Relaxed structures from a DFT study of the gas-phase ligand exchange HfCl4 + AlH3 → HfHCl3 + AlH2Cl

They can include metastable forms and fragments. Learned potentials proposed many of the starting structures.

A free molecule (4 Cl and 1 Hf atoms, singlet), relaxed in ωB97X-D3(BJ):
5
pbc="F F F"
Hf 0.001 -0.001 0
Cl -0.014 1.237 1.957
Cl -2.156 -0.681 -0.492
Cl 1.358 -1.857 0.269
Cl 0.811 1.302 -1.734

A free molecule (3 Cl, 1 H and 1 Hf atoms, singlet), relaxed in ωB97X-D3(BJ):
5
pbc="F F F"
Hf -0.005 0.004 -0.011
Cl 2.252 -0.225 -0.482
Cl -1.01 -1.997 0.586
Cl -0.445 1.714 1.489
H -0.792 0.505 -1.582

An intermediate (1 Al, 4 Cl, 3 H and 1 Hf atoms, singlet), relaxed in ωB97X-D3(BJ):
9
pbc="F F F"
Hf 0.227 -0.049 -1.035
Cl -0.622 1.935 0.562
Cl -1.568 0.28 -2.484
Cl 0.886 -2.245 -1.417
Cl 2.034 1.248 -1.729
Al -0.348 0.034 1.641
H -0.613 -0.16 3.166
H -1.095 -0.808 0.421
H 1.1 -0.236 0.875
